Relaxed point defects in W3O8Zn3 (P213)

Each is one defect in a periodic cell, named by the atoms that it adds and removes. Nearby atoms may have rearranged, and its site needn't be the most stable one. Unless it was free, the lattice is the bulk crystal's, which may come from another functional.

W in place of one O atom (O63W25Zn24, charge +3, atomic moments summing to 0.9 μB), loosely relaxed in r2SCAN:
112
Lattice="8.5278 8.5278 0 8.5278 0 -8.5278 0 8.5278 -8.5278" pbc="T T T"
Zn 8.681 8.661 -16.91
Zn 11.54 11.02 -15.479
Zn 15.127 14.676 -14.657
Zn 9.837 7.349 -14.035
O 9.538 9.461 -13.969
W 11.773 13.524 -13.954
O 7.745 7.432 -13.767
W 9.859 11.573 -13.82
W 13.462 11.629 -13.801
O 13.775 13.651 -13.696
W 7.5 9.452 -13.572
Zn 16.982 12.854 -12.899
Zn 12.723 8.417 -12.708
Zn 12.695 16.969 -12.715
W 11.673 11.702 -12.003
O 11.729 13.754 -11.975
O 9.624 7.648 -11.921
W 9.332 9.659 -11.882
W 7.569 7.729 -11.77
O 13.646 11.882 -11.768
O 11.473 9.701 -11.736
O 9.538 11.787 -11.691
O 7.571 5.591 -11.604
O 7.288 9.774 -11.554
Zn 13.988 13.948 -11.624
O 5.498 7.492 -11.509
Zn 10.892 6.66 -10.861
Zn 10.843 15.113 -10.922
Zn 6.192 10.876 -10.413
Zn 14.651 10.896 -10.419
Zn 3.055 9.686 -9.857
O 11.52 11.844 -9.856
O 9.792 5.501 -9.81
O 9.429 9.896 -9.772
O 7.482 7.4 -9.653
O 3.345 7.621 -9.687
Zn 11.506 9.757 -9.667
O 9.781 14.071 -9.722
W 9.508 3.468 -9.568
O 5.62 5.397 -9.554
O 11.855 7.71 -9.585
W 7.768 5.28 -9.52
O 5.137 9.531 -9.549
W 9.456 12.058 -9.515
O 7.45 3.277 -9.357
O 13.586 9.672 -9.42
W 7.759 13.897 -9.38
W 5.339 7.484 -9.35
O 7.394 11.88 -9.299
W 13.864 7.633 -9.245
Zn 12.862 12.677 -8.601
Zn 8.617 8.604 -8.459
W 9.561 5.231 -7.805
O 3.217 9.401 -7.84
O 11.678 9.484 -7.658
W 9.585 13.751 -7.7
O 1.395 7.29 -7.563
O 9.884 7.28 -7.582
W 3.524 7.415 -7.62
W 5.266 9.185 -7.556
O 7.577 5.072 -7.462
O 11.745 5.357 -7.47
W 12.039 7.492 -7.545
O 9.333 11.691 -7.539
Zn 7.244 3.01 -7.362
O 9.408 3.149 -7.444
O 3.194 5.316 -7.426
W 13.737 9.311 -7.426
O 5.122 11.37 -7.374
O 7.579 13.593 -7.353
O 5.202 2.914 -7.263
O 5.552 7.174 -7.327
Zn 7.285 11.526 -7.267
O 14.058 7.293 -7.215
O 7.31 9.437 -7.167
O 7.303 0.956 -7.146
Zn 10.43 10.445 -6.59
Zn 6.666 6.169 -6.164
O 9.699 5.139 -5.635
O 1.256 5.218 -5.58
O 3.026 3.016 -5.497
O 11.82 7.146 -5.474
O 3.358 7.164 -5.499
Zn 9.757 7.345 -5.495
O 9.459 9.362 -5.357
O 5.317 9.573 -5.39
O 5.393 1.08 -5.298
W 3.338 5.041 -5.297
O 7.257 3.044 -5.21
W 5.035 3.226 -5.187
O 7.702 7.431 -5.162
O 7.082 11.573 -5.198
O 5.418 5.215 -5.043
W 7.464 9.497 -5.018
Zn 7.929 4.438 -4.101
W 3.236 3.329 -3.478
O 2.906 1.24 -3.354
O 9.607 7.616 -3.425
O 3.442 5.392 -3.292
W 9.29 9.622 -3.311
O 1.105 3.213 -3.153
W 7.568 7.835 -3.165
O 5.254 3.482 -3.134
Zn 5.425 5.598 -2.957
O 7.265 9.852 -3
O 7.536 5.752 -2.903
O 5.489 7.662 -2.852
O 3.07 3.305 -1.335
O 0.969 1.372 -1.221
O 7.46 7.512 -1.018
O 5.645 5.554 -0.891
Zn 4.397 4.253 -0.195

O in place of one Zn atom (O65W24Zn23, charge +2, atomic moments summing to 1.9 μB), loosely relaxed in r2SCAN:
112
Lattice="8.5278 8.5278 0 8.5278 0 -8.5278 0 8.5278 -8.5278" pbc="T T T"
Zn 8.68 8.67 -16.936
Zn 15.16 14.694 -14.712
O 9.236 10.405 -14.404
O 11.541 11.51 -14.057
Zn 9.756 7.173 -14.019
W 11.815 13.527 -13.876
O 9.643 9.189 -13.757
W 13.536 11.708 -13.759
O 7.561 7.506 -13.69
O 13.856 13.691 -13.7
W 7.564 9.558 -13.629
Zn 16.954 12.833 -12.901
Zn 12.7 8.429 -12.687
Zn 12.706 16.984 -12.726
W 11.706 11.814 -12.043
O 9.63 7.553 -11.95
O 11.877 13.851 -11.893
W 9.311 9.549 -11.764
O 11.446 9.749 -11.805
W 7.593 7.753 -11.69
O 9.611 11.705 -11.71
O 13.694 11.89 -11.723
O 7.55 5.61 -11.589
O 7.285 9.799 -11.573
Zn 13.989 14.015 -11.588
O 5.49 7.57 -11.443
Zn 10.956 6.629 -10.893
Zn 10.869 15.162 -10.896
Zn 6.184 10.901 -10.448
Zn 14.695 10.872 -10.425
O 11.554 11.853 -9.893
O 9.783 5.565 -9.825
O 9.793 14.06 -9.785
Zn 3.01 9.786 -9.674
Zn 11.566 9.792 -9.73
O 9.441 9.897 -9.726
W 9.506 3.526 -9.608
O 7.441 7.465 -9.587
O 3.337 7.642 -9.601
O 11.852 7.731 -9.626
W 9.468 12.041 -9.578
W 7.755 5.35 -9.518
O 5.605 5.491 -9.504
O 13.619 9.64 -9.462
W 7.767 13.861 -9.478
O 7.461 3.365 -9.438
O 5.155 9.603 -9.449
W 5.323 7.566 -9.302
W 13.858 7.588 -9.286
O 7.415 11.857 -9.345
Zn 4.371 12.71 -8.619
Zn 12.866 12.677 -8.606
Zn 8.621 8.634 -8.389
W 9.602 5.24 -7.795
W 9.579 13.737 -7.772
O 9.452 3.288 -7.69
O 11.696 9.486 -7.702
O 1.353 7.3 -7.554
O 9.88 7.309 -7.579
W 12.042 7.487 -7.574
O 3.216 9.423 -7.615
O 9.334 11.693 -7.579
O 7.613 5.185 -7.483
O 11.707 5.329 -7.461
O 3.177 5.353 -7.471
W 3.48 7.485 -7.549
W 5.194 9.298 -7.452
W 13.756 9.293 -7.466
O 7.579 13.613 -7.423
O 5.255 2.912 -7.311
Zn 7.375 3.033 -7.322
O 5.516 7.267 -7.271
O 14.057 7.272 -7.264
O 5.198 11.442 -7.29
Zn 7.284 11.557 -7.29
O 7.293 0.95 -7.207
O 7.277 9.471 -7.171
Zn 10.415 10.429 -6.636
Zn 6.627 6.18 -6.147
O 1.21 5.182 -5.62
O 9.767 5.205 -5.638
O 3.01 2.986 -5.535
O 3.327 7.163 -5.504
O 11.862 7.152 -5.495
Zn 9.785 7.295 -5.496
O 9.475 9.343 -5.371
O 5.441 1.068 -5.317
W 3.325 5.008 -5.329
O 5.313 9.596 -5.345
O 7.134 3.082 -5.233
W 5.036 3.208 -5.225
O 7.721 7.424 -5.207
O 7.152 11.548 -5.206
O 5.367 5.207 -5.09
W 7.481 9.472 -5.017
Zn 8.461 4.341 -4.367
W 3.22 3.303 -3.514
O 9.638 7.582 -3.455
O 2.919 1.223 -3.292
O 3.462 5.355 -3.332
W 9.299 9.581 -3.315
O 1.071 3.182 -3.19
O 5.215 3.442 -3.171
W 7.59 7.77 -3.199
Zn 5.529 5.503 -3.026
O 7.607 5.629 -3.041
O 7.279 9.797 -3
O 5.497 7.598 -2.894
O 3.032 3.333 -1.354
O 0.965 1.385 -1.229
O 7.465 7.466 -1.068
O 5.63 5.498 -0.935

O in place of one Zn atom (O65W24Zn23, charge -2), loosely relaxed in r2SCAN:
112
Lattice="8.5278 8.5278 0 8.5278 0 -8.5278 0 8.5278 -8.5278" pbc="T T T"
Zn 8.654 8.636 -16.972
Zn 10.299 10.394 -15.164
Zn 15.139 14.662 -14.68
O 11.483 11.471 -14.129
Zn 9.751 7.238 -14.014
W 11.856 13.488 -13.951
O 9.448 9.286 -13.889
W 13.551 11.535 -13.891
O 13.8 13.554 -13.942
O 7.674 7.39 -13.73
W 7.448 9.45 -13.558
Zn 16.916 12.903 -12.836
Zn 12.711 16.932 -12.719
Zn 12.692 8.351 -12.637
W 11.706 11.771 -12.108
O 11.48 13.71 -12.112
O 9.602 7.556 -11.969
O 11.4 9.718 -11.888
W 9.245 9.546 -11.844
O 9.576 11.68 -11.756
O 13.606 11.68 -11.815
W 7.507 7.732 -11.723
O 7.637 5.639 -11.523
O 7.241 9.794 -11.549
O 5.466 7.745 -11.407
Zn 10.917 6.635 -10.938
Zn 10.993 15.177 -10.844
Zn 14.717 10.944 -10.466
Zn 6.127 10.801 -10.361
O 12.62 14.408 -10.141
O 11.534 11.791 -9.972
O 9.879 5.507 -9.827
Zn 11.546 9.764 -9.786
O 9.435 9.882 -9.758
O 9.797 14.066 -9.8
O 11.882 7.728 -9.677
Zn 3.126 9.887 -9.732
W 9.506 3.503 -9.614
O 7.405 7.444 -9.617
O 3.24 7.984 -9.55
W 9.482 12.033 -9.608
W 7.815 5.337 -9.482
O 13.638 9.651 -9.501
W 7.797 13.852 -9.482
O 7.459 3.333 -9.373
W 5.16 7.259 -9.419
O 7.435 11.858 -9.371
W 13.888 7.605 -9.309
O 5.422 9.411 -9.241
O 5.914 5.474 -8.948
Zn 12.802 12.865 -8.826
Zn 8.54 8.611 -8.448
W 9.649 5.207 -7.805
W 9.617 13.745 -7.776
O 11.705 9.486 -7.745
O 3.163 9.659 -7.688
O 9.339 3.164 -7.618
O 1.365 7.332 -7.566
O 9.924 7.316 -7.624
W 12.064 7.488 -7.611
O 9.371 11.691 -7.602
O 11.769 5.36 -7.514
W 3.5 7.615 -7.542
W 13.759 9.31 -7.496
O 5.248 11.568 -7.457
O 7.718 5.08 -7.359
O 3.18 5.382 -7.427
O 7.612 13.618 -7.433
O 5.204 2.898 -7.319
Zn 7.262 3.066 -7.317
O 14.088 7.285 -7.286
O 5.542 7.432 -7.336
Zn 7.327 11.566 -7.3
O 7.315 0.944 -7.175
W 5.155 9.47 -7.229
O 7.309 9.499 -7.107
Zn 10.444 10.422 -6.65
Zn 6.609 6.228 -6.294
O 9.796 5.177 -5.69
O 3.027 3.007 -5.562
O 1.231 5.179 -5.628
O 11.902 7.121 -5.531
Zn 9.809 7.262 -5.518
O 5.327 1.077 -5.37
O 3.332 7.147 -5.449
O 9.54 9.323 -5.373
W 5.052 3.21 -5.254
W 3.344 5.035 -5.35
O 7.179 3.024 -5.219
O 7.743 7.408 -5.209
O 7.173 11.521 -5.21
O 5.412 5.222 -5.134
O 5.441 9.46 -5.134
W 7.537 9.458 -4.992
Zn 8.446 4.353 -4.401
W 3.244 3.321 -3.54
O 9.71 7.567 -3.453
O 2.949 1.248 -3.344
O 3.505 5.372 -3.337
W 9.359 9.571 -3.305
O 1.113 3.186 -3.214
O 5.249 3.414 -3.166
W 7.655 7.751 -3.193
Zn 5.571 5.487 -3.072
O 7.642 5.619 -3.053
O 7.341 9.779 -2.97
O 5.557 7.58 -2.895
O 3.102 3.335 -1.412
O 0.973 1.38 -1.232
O 7.495 7.463 -1.073
O 5.673 5.533 -0.983
Zn 4.395 4.253 -0.198

O in place of one Zn atom (O65W24Zn23, charge -4), loosely relaxed in r2SCAN:
112
Lattice="8.5278 8.5278 0 8.5278 0 -8.5278 0 8.5278 -8.5278" pbc="T T T"
O 9.551 9.44 -16.123
Zn 15.216 14.768 -14.652
Zn 9.819 8.178 -14.624
O 11.539 11.536 -14.059
W 11.848 13.537 -13.859
O 7.81 7.535 -13.801
O 9.368 9.741 -13.673
W 13.541 11.731 -13.747
O 13.915 13.742 -13.635
W 7.384 9.532 -13.45
Zn 16.982 12.922 -12.936
Zn 12.669 8.458 -12.718
Zn 12.651 16.977 -12.659
W 11.734 11.848 -12.054
O 9.636 7.686 -12.019
O 11.958 13.917 -11.851
W 7.588 7.77 -11.758
W 9.219 9.623 -11.754
O 11.413 9.772 -11.839
O 9.591 11.753 -11.677
O 13.74 11.971 -11.686
O 7.581 5.648 -11.627
Zn 14.028 14.038 -11.573
O 5.448 7.579 -11.431
O 7.19 9.76 -11.4
Zn 10.885 6.695 -11.003
Zn 10.934 15.205 -10.806
Zn 14.738 10.91 -10.421
Zn 6.057 10.883 -10.334
O 9.763 5.645 -9.854
O 11.562 11.852 -9.893
Zn 11.562 9.784 -9.786
O 9.802 14.035 -9.783
W 9.498 3.598 -9.677
O 11.829 7.724 -9.654
O 9.482 9.89 -9.689
O 7.459 7.451 -9.639
W 9.474 12.015 -9.566
W 7.754 5.334 -9.493
O 5.647 5.442 -9.505
O 3.295 7.785 -9.526
O 13.609 9.658 -9.475
W 7.785 13.825 -9.451
O 5.023 9.625 -9.37
O 7.476 3.304 -9.323
W 5.336 7.58 -9.311
W 13.824 7.587 -9.284
O 7.407 11.829 -9.313
Zn 2.5 9.777 -8.931
Zn 16.903 8.612 -8.598
Zn 12.945 12.64 -8.624
Zn 4.339 12.657 -8.595
Zn 8.624 8.591 -8.449
W 9.601 5.274 -7.836
O 9.57 3.335 -7.695
O 11.659 9.481 -7.736
W 9.62 13.696 -7.72
O 1.609 7.015 -7.57
O 9.904 7.351 -7.579
W 12.02 7.48 -7.588
O 9.333 11.642 -7.57
O 11.733 5.364 -7.48
W 3.656 7.336 -7.524
W 13.703 9.317 -7.454
O 7.635 5.002 -7.438
O 3.27 5.193 -7.427
W 5.332 9.205 -7.439
O 7.602 13.612 -7.384
O 5.159 2.878 -7.273
O 5.715 7.184 -7.322
O 14.047 7.269 -7.261
O 3.415 9.326 -7.311
O 5.232 11.401 -7.29
Zn 7.29 11.563 -7.257
Zn 7.754 2.81 -7.22
O 7.391 9.476 -7.165
O 7.09 0.983 -7.015
Zn 10.441 10.428 -6.617
Zn 6.703 6.043 -6.146
O 9.761 5.212 -5.653
O 1.268 5.086 -5.65
O 3.012 2.984 -5.512
O 3.43 7.12 -5.459
O 11.861 7.166 -5.508
Zn 9.799 7.268 -5.494
O 9.492 9.308 -5.41
O 5.242 1.079 -5.308
W 3.298 5.016 -5.296
O 5.384 9.581 -5.302
O 7.153 3.088 -5.156
W 5.027 3.212 -5.211
O 7.744 7.388 -5.231
O 7.172 11.548 -5.197
O 5.381 5.212 -5.055
W 7.491 9.457 -5.045
Zn 8.475 4.36 -4.36
W 3.217 3.276 -3.487
O 2.865 1.239 -3.404
O 9.662 7.576 -3.439
W 9.321 9.594 -3.357
O 1.087 3.223 -3.292
O 3.447 5.358 -3.288
W 7.591 7.766 -3.236
O 5.224 3.444 -3.135
Zn 5.503 5.502 -3.001
O 7.605 5.632 -3.026
O 7.261 9.782 -3.03
O 5.49 7.599 -2.892
O 0.892 1.537 -1.467
O 3.036 3.344 -1.356
O 7.413 7.431 -1.111
O 5.637 5.485 -0.909

O in place of one Zn atom (O65W24Zn23, charge +1, atomic moments summing to 2.8 μB), loosely relaxed in r2SCAN:
112
Lattice="8.5278 8.5278 0 8.5278 0 -8.5278 0 8.5278 -8.5278" pbc="T T T"
Zn 8.674 8.663 -16.941
Zn 15.132 14.68 -14.694
O 9.213 10.429 -14.395
O 11.54 11.502 -14.064
Zn 9.741 7.177 -14.021
W 11.839 13.514 -13.858
O 9.652 9.198 -13.757
O 7.585 7.499 -13.701
W 13.523 11.73 -13.741
W 7.552 9.547 -13.624
O 13.89 13.727 -13.61
Zn 16.942 12.835 -12.897
Zn 12.69 8.454 -12.693
Zn 12.705 16.967 -12.723
W 11.731 11.835 -12.057
O 9.632 7.561 -11.944
O 11.964 13.885 -11.862
W 9.312 9.56 -11.764
O 11.423 9.732 -11.801
W 7.593 7.764 -11.699
O 9.589 11.686 -11.7
O 13.731 11.981 -11.691
O 7.589 5.633 -11.581
O 7.279 9.808 -11.577
Zn 14.01 14.036 -11.571
O 5.505 7.607 -11.429
Zn 10.953 6.631 -10.896
Zn 10.889 15.137 -10.909
Zn 6.174 10.901 -10.451
Zn 14.679 10.89 -10.452
O 11.544 11.859 -9.883
O 9.793 5.557 -9.827
O 9.787 14.063 -9.786
Zn 3.007 9.78 -9.671
Zn 11.569 9.8 -9.746
O 9.439 9.894 -9.723
W 9.503 3.524 -9.622
O 7.455 7.474 -9.593
O 3.344 7.637 -9.603
O 11.851 7.731 -9.629
W 9.463 12.041 -9.579
W 7.766 5.359 -9.518
O 5.624 5.502 -9.469
O 13.621 9.645 -9.469
W 7.762 13.86 -9.479
O 7.46 3.369 -9.443
O 5.161 9.6 -9.447
W 5.333 7.563 -9.293
W 13.856 7.591 -9.286
O 7.41 11.856 -9.349
Zn 4.367 12.699 -8.596
Zn 12.865 12.684 -8.618
Zn 8.623 8.632 -8.39
W 9.608 5.24 -7.794
W 9.574 13.738 -7.772
O 9.448 3.277 -7.695
O 11.693 9.487 -7.709
O 1.352 7.302 -7.558
O 9.882 7.315 -7.581
W 3.488 7.475 -7.551
W 12.039 7.483 -7.579
O 3.207 9.422 -7.626
O 9.326 11.692 -7.58
O 7.613 5.175 -7.481
O 3.172 5.346 -7.47
O 11.693 5.341 -7.488
W 13.752 9.292 -7.471
W 5.194 9.291 -7.445
O 7.571 13.615 -7.423
O 5.25 2.912 -7.314
Zn 7.377 3.027 -7.323
O 5.516 7.258 -7.259
O 14.058 7.273 -7.265
O 5.195 11.412 -7.311
Zn 7.266 11.56 -7.288
O 7.294 0.948 -7.211
O 7.283 9.467 -7.174
Zn 10.403 10.42 -6.64
Zn 6.63 6.163 -6.144
O 9.749 5.199 -5.665
O 1.207 5.182 -5.62
O 3.001 2.981 -5.539
O 3.315 7.161 -5.503
O 11.862 7.163 -5.503
Zn 9.784 7.269 -5.491
O 9.477 9.33 -5.37
O 5.326 9.572 -5.364
O 5.438 1.065 -5.324
W 3.317 5.004 -5.332
O 7.125 3.08 -5.234
W 5.028 3.204 -5.23
O 7.719 7.416 -5.206
O 7.162 11.538 -5.207
O 5.359 5.202 -5.09
W 7.478 9.465 -5.02
Zn 8.483 4.328 -4.378
W 3.211 3.301 -3.518
O 9.639 7.574 -3.448
O 2.919 1.218 -3.291
O 3.455 5.35 -3.335
W 9.295 9.575 -3.315
O 1.07 3.174 -3.202
O 5.208 3.442 -3.176
W 7.588 7.763 -3.2
Zn 5.523 5.503 -3.026
O 7.602 5.622 -3.043
O 7.275 9.791 -3.001
O 5.492 7.596 -2.898
O 3.033 3.324 -1.358
O 0.96 1.378 -1.23
O 7.461 7.464 -1.069
O 5.622 5.497 -0.936

O in place of one Zn atom (O65W24Zn23, charge -1, atomic moments summing to 0.9 μB), loosely relaxed in r2SCAN:
112
Lattice="8.5278 8.5278 0 8.5278 0 -8.5278 0 8.5278 -8.5278" pbc="T T T"
Zn 8.645 8.627 -16.981
Zn 10.349 10.415 -15.136
Zn 15.168 14.689 -14.692
O 11.544 11.504 -14.094
Zn 9.771 7.245 -14.023
O 9.468 9.298 -13.891
W 11.85 13.539 -13.945
W 13.571 11.682 -13.773
O 13.817 13.648 -13.836
O 7.709 7.395 -13.743
W 7.462 9.447 -13.562
Zn 16.965 12.917 -12.836
Zn 12.698 8.386 -12.676
Zn 12.716 16.947 -12.715
W 11.694 11.788 -12.06
O 11.426 13.731 -12.097
O 9.626 7.568 -11.975
O 11.418 9.753 -11.881
W 9.249 9.553 -11.848
O 9.577 11.691 -11.755
O 13.614 11.753 -11.751
W 7.531 7.727 -11.737
O 7.244 9.785 -11.555
O 7.674 5.639 -11.53
O 5.476 7.688 -11.442
Zn 10.932 6.637 -10.942
Zn 10.951 15.196 -10.834
Zn 6.138 10.818 -10.397
Zn 14.728 10.943 -10.418
O 12.586 14.389 -10.128
O 11.519 11.791 -9.957
O 9.918 5.497 -9.822
Zn 11.526 9.76 -9.766
O 9.426 9.883 -9.76
O 9.775 14.06 -9.799
O 11.874 7.733 -9.667
Zn 3.1 9.866 -9.744
W 9.535 3.496 -9.604
O 7.406 7.43 -9.633
O 3.233 7.971 -9.573
W 9.458 12.029 -9.603
W 7.85 5.324 -9.495
W 5.165 7.233 -9.457
O 13.627 9.652 -9.499
W 7.778 13.849 -9.478
O 7.495 3.323 -9.366
W 13.877 7.605 -9.308
O 5.395 9.405 -9.333
O 7.407 11.852 -9.348
O 5.928 5.428 -9.053
Zn 12.818 12.83 -8.798
Zn 4.419 12.733 -8.676
Zn 8.549 8.592 -8.458
W 9.663 5.2 -7.806
W 9.601 13.736 -7.778
O 11.703 9.487 -7.736
O 3.171 9.603 -7.664
O 9.369 3.157 -7.603
O 1.362 7.319 -7.579
O 9.929 7.307 -7.621
W 12.063 7.49 -7.607
W 3.494 7.565 -7.57
O 9.357 11.685 -7.597
O 11.801 5.35 -7.484
W 13.759 9.31 -7.494
O 7.723 5.077 -7.378
O 3.173 5.365 -7.439
O 5.542 7.329 -7.376
W 5.166 9.345 -7.353
O 7.593 13.601 -7.428
O 5.211 2.903 -7.331
Zn 7.285 3.059 -7.312
O 14.085 7.281 -7.285
O 5.227 11.491 -7.305
Zn 7.325 11.538 -7.283
O 7.317 0.94 -7.181
O 7.307 9.468 -7.128
Zn 10.441 10.423 -6.645
Zn 6.631 6.197 -6.273
O 9.798 5.181 -5.684
O 3.026 3.003 -5.563
O 1.244 5.184 -5.636
O 3.351 7.149 -5.473
O 11.886 7.138 -5.52
Zn 9.786 7.277 -5.524
O 5.339 1.074 -5.372
W 3.35 5.025 -5.351
O 9.504 9.333 -5.381
W 5.053 3.208 -5.258
O 7.184 3.023 -5.222
O 7.724 7.424 -5.22
O 5.357 9.607 -5.235
O 7.167 11.573 -5.179
O 5.412 5.216 -5.13
W 7.505 9.48 -5.008
Zn 8.431 4.359 -4.393
W 3.253 3.316 -3.544
O 9.671 7.583 -3.455
O 2.931 1.242 -3.355
O 3.506 5.368 -3.342
W 9.329 9.585 -3.32
O 1.126 3.184 -3.206
O 5.254 3.42 -3.181
W 7.619 7.772 -3.21
Zn 5.555 5.49 -3.062
O 7.621 5.634 -3.053
O 7.306 9.8 -2.984
O 5.525 7.596 -2.907
O 3.135 3.311 -1.395
O 0.968 1.369 -1.243
O 7.478 7.461 -1.088
O 5.652 5.518 -0.966

O in place of one Zn atom (O65W24Zn23, charge -3, atomic moments summing to 0.9 μB), loosely relaxed in r2SCAN:
112
Lattice="8.5278 8.5278 0 8.5278 0 -8.5278 0 8.5278 -8.5278" pbc="T T T"
Zn 8.666 8.633 -16.977
Zn 10.32 10.381 -15.172
Zn 15.139 14.662 -14.675
O 11.501 11.465 -14.137
Zn 9.762 7.241 -14.02
W 11.861 13.479 -13.96
O 9.457 9.28 -13.897
W 13.582 11.528 -13.89
O 13.808 13.56 -13.933
O 7.675 7.391 -13.731
W 7.456 9.45 -13.555
Zn 16.918 12.912 -12.825
Zn 12.709 16.928 -12.716
Zn 12.682 8.342 -12.632
W 11.702 11.766 -12.115
O 11.459 13.705 -12.119
O 9.603 7.556 -11.971
W 9.244 9.55 -11.853
O 11.397 9.709 -11.883
O 9.568 11.684 -11.756
O 13.606 11.69 -11.811
W 7.499 7.738 -11.725
O 7.242 9.805 -11.55
O 7.628 5.643 -11.515
O 5.481 7.762 -11.434
Zn 10.914 6.634 -10.943
Zn 11.011 15.163 -10.846
Zn 14.708 10.951 -10.462
Zn 6.118 10.797 -10.36
O 12.674 14.403 -10.214
O 11.531 11.791 -9.974
O 9.876 5.508 -9.83
Zn 11.547 9.766 -9.79
O 9.435 9.882 -9.761
O 9.796 14.064 -9.804
O 11.882 7.724 -9.678
Zn 3.157 9.876 -9.723
W 9.499 3.505 -9.611
O 7.425 7.449 -9.621
O 3.198 7.958 -9.564
W 9.479 12.033 -9.612
W 7.806 5.344 -9.467
O 13.635 9.648 -9.5
W 7.798 13.848 -9.483
O 7.45 3.334 -9.365
W 5.147 7.305 -9.39
O 7.432 11.851 -9.368
W 13.889 7.602 -9.308
O 5.341 9.456 -9.263
O 5.913 5.495 -8.877
Zn 12.796 12.915 -8.867
Zn 8.543 8.612 -8.445
W 9.652 5.199 -7.809
W 9.615 13.743 -7.78
O 11.703 9.484 -7.747
O 3.169 9.648 -7.696
O 9.343 3.156 -7.616
O 1.357 7.32 -7.569
O 9.927 7.31 -7.624
W 12.064 7.484 -7.612
W 3.512 7.611 -7.555
O 9.373 11.69 -7.603
O 11.773 5.359 -7.529
W 13.76 9.309 -7.492
O 5.252 11.599 -7.46
O 3.168 5.372 -7.429
O 7.61 13.618 -7.432
O 5.208 2.89 -7.314
Zn 7.263 3.061 -7.314
O 7.731 5.065 -7.338
O 14.089 7.281 -7.285
O 5.556 7.476 -7.322
Zn 7.328 11.566 -7.294
O 7.318 0.938 -7.176
W 5.189 9.517 -7.198
O 7.358 9.513 -7.093
Zn 10.435 10.412 -6.65
Zn 6.591 6.225 -6.319
O 9.796 5.172 -5.693
O 3.021 3 -5.566
O 1.227 5.178 -5.628
O 11.901 7.119 -5.533
Zn 9.804 7.255 -5.518
O 5.328 1.071 -5.369
W 3.341 5.03 -5.354
O 3.335 7.137 -5.442
O 9.54 9.315 -5.369
W 5.048 3.204 -5.256
O 7.175 3.024 -5.218
O 7.731 7.403 -5.21
O 7.194 11.527 -5.197
O 5.408 5.217 -5.138
O 5.431 9.455 -5.066
W 7.526 9.454 -4.979
Zn 8.444 4.354 -4.407
W 3.24 3.316 -3.543
O 9.71 7.556 -3.457
O 2.941 1.244 -3.345
O 3.502 5.367 -3.338
W 9.347 9.562 -3.304
O 1.108 3.184 -3.213
O 5.244 3.416 -3.17
W 7.657 7.757 -3.194
Zn 5.569 5.485 -3.077
O 7.64 5.618 -3.055
O 7.334 9.778 -2.954
O 5.559 7.568 -2.888
O 3.091 3.334 -1.418
O 0.969 1.385 -1.234
O 7.494 7.46 -1.07
O 5.671 5.53 -0.987
Zn 4.387 4.248 -0.213

O in place of one W atom (O65W23Zn24, charge -2, atomic moments summing to 1.9 μB), loosely relaxed in r2SCAN:
112
Lattice="8.5278 8.5278 0 8.5278 0 -8.5278 0 8.5278 -8.5278" pbc="T T T"
Zn 8.678 8.634 -16.92
Zn 10.793 10.621 -14.932
Zn 15.06 14.653 -14.617
Zn 9.803 7.316 -14.029
O 9.507 9.338 -13.883
O 12.458 11.58 -13.935
W 11.771 13.491 -13.905
O 7.711 7.411 -13.748
W 7.508 9.475 -13.551
O 10.283 11.933 -13.602
O 13.656 13.894 -13.632
Zn 17.02 12.877 -12.888
Zn 12.765 8.472 -12.74
Zn 12.724 16.926 -12.725
W 11.643 11.83 -12.082
O 9.633 7.563 -11.964
O 11.45 9.752 -11.91
O 11.619 13.838 -11.924
W 7.573 7.743 -11.752
W 9.286 9.57 -11.822
Zn 14.008 13.878 -11.684
O 7.563 5.59 -11.613
O 13.456 11.921 -11.553
O 5.481 7.504 -11.466
O 7.261 9.772 -11.517
O 9.591 11.676 -11.45
Zn 10.941 6.63 -10.913
Zn 10.86 15.164 -10.823
Zn 14.673 10.94 -10.485
Zn 6.176 10.882 -10.342
O 9.789 5.527 -9.855
Zn 11.572 9.783 -9.788
O 11.52 11.826 -9.814
O 11.897 7.731 -9.674
Zn 3.051 9.787 -9.735
O 9.475 9.859 -9.713
O 9.823 14.03 -9.706
W 9.508 3.506 -9.6
O 7.444 7.415 -9.645
O 3.299 7.718 -9.619
O 5.071 9.53 -9.57
W 7.766 5.295 -9.514
O 5.627 5.428 -9.54
O 13.636 9.647 -9.49
W 9.473 12.012 -9.466
O 7.457 3.281 -9.351
W 7.801 13.856 -9.434
W 5.309 7.523 -9.324
W 13.895 7.6 -9.305
O 7.444 11.865 -9.313
Zn 4.405 12.683 -8.634
Zn 12.888 12.673 -8.634
Zn 8.601 8.606 -8.481
W 9.606 5.266 -7.823
O 9.931 7.349 -7.702
O 3.196 9.48 -7.665
O 11.719 9.491 -7.718
O 5.293 11.292 -7.682
W 9.579 13.745 -7.698
O 9.466 3.187 -7.61
O 1.401 7.307 -7.567
W 3.535 7.457 -7.575
W 12.061 7.486 -7.613
O 7.609 5.068 -7.451
O 11.747 5.347 -7.535
W 5.268 9.26 -7.515
W 13.774 9.301 -7.487
O 9.276 11.703 -7.477
O 3.207 5.319 -7.428
O 7.561 13.65 -7.369
O 5.25 2.903 -7.297
Zn 7.396 3.007 -7.274
O 5.554 7.183 -7.321
O 14.092 7.284 -7.288
O 7.338 0.94 -7.16
O 7.344 9.417 -7.196
Zn 7.122 11.647 -7.167
Zn 10.449 10.459 -6.657
Zn 6.68 6.162 -6.168
O 9.755 5.533 -5.737
O 1.281 5.23 -5.577
O 11.831 7.219 -5.553
Zn 9.798 7.458 -5.561
O 3.046 2.998 -5.534
O 3.372 7.148 -5.482
O 5.364 1.063 -5.351
O 5.536 9.266 -5.417
W 3.37 5.025 -5.315
O 9.469 9.43 -5.347
O 7.192 3.031 -5.196
W 5.073 3.197 -5.213
O 7.685 7.46 -5.183
O 7.481 11.452 -5.212
O 5.425 5.198 -5.073
W 7.437 9.529 -5.08
Zn 8.587 4.308 -4.385
W 3.253 3.304 -3.509
O 9.652 7.615 -3.394
O 2.922 1.217 -3.339
O 3.51 5.361 -3.309
W 9.318 9.592 -3.297
O 1.124 3.172 -3.204
W 7.621 7.779 -3.203
O 5.255 3.423 -3.149
Zn 5.593 5.479 -3.023
O 7.684 5.621 -3.033
O 7.276 9.814 -3.015
O 5.555 7.591 -2.917
O 3.048 3.332 -1.393
O 0.968 1.353 -1.234
O 7.517 7.478 -1.085
O 5.668 5.519 -0.953
